Relaxed crystal structures

Co8Si15P (F-43m), no spin, relaxed in r2SCAN:
{"group": "F-43m", "cell": {"a": 10.618}, "sites": [["P", "4a", 0, 0, 0], ["Si", "4b", 0.5, 0.5, 0.5], ["Si", "4c", 0.25, 0.25, 0.25], ["Si", "4d", 0.75, 0.75, 0.75], ["Si", "24f", 0.2527, 0, 0], ["Si", "24g", 0, 0.25, 0.25], ["Co", "16e", 0.1226, 0.1226, 0.1226], ["Co", "16e", 0.625, 0.625, 0.625]]}

MnCo7Si16 (Fm-3m), no spin, relaxed in r2SCAN:
{"group": "Fm-3m", "cell": {"a": 10.658}, "sites": [["Mn", "4a", 0, 0, 0], ["Co", "4b", 0.5, 0.5, 0.5], ["Co", "24d", 0, 0.25, 0.25], ["Si", "32f", 0.1258, 0.1258, 0.1258], ["Si", "32f", 0.3753, 0.3753, 0.3753]]}
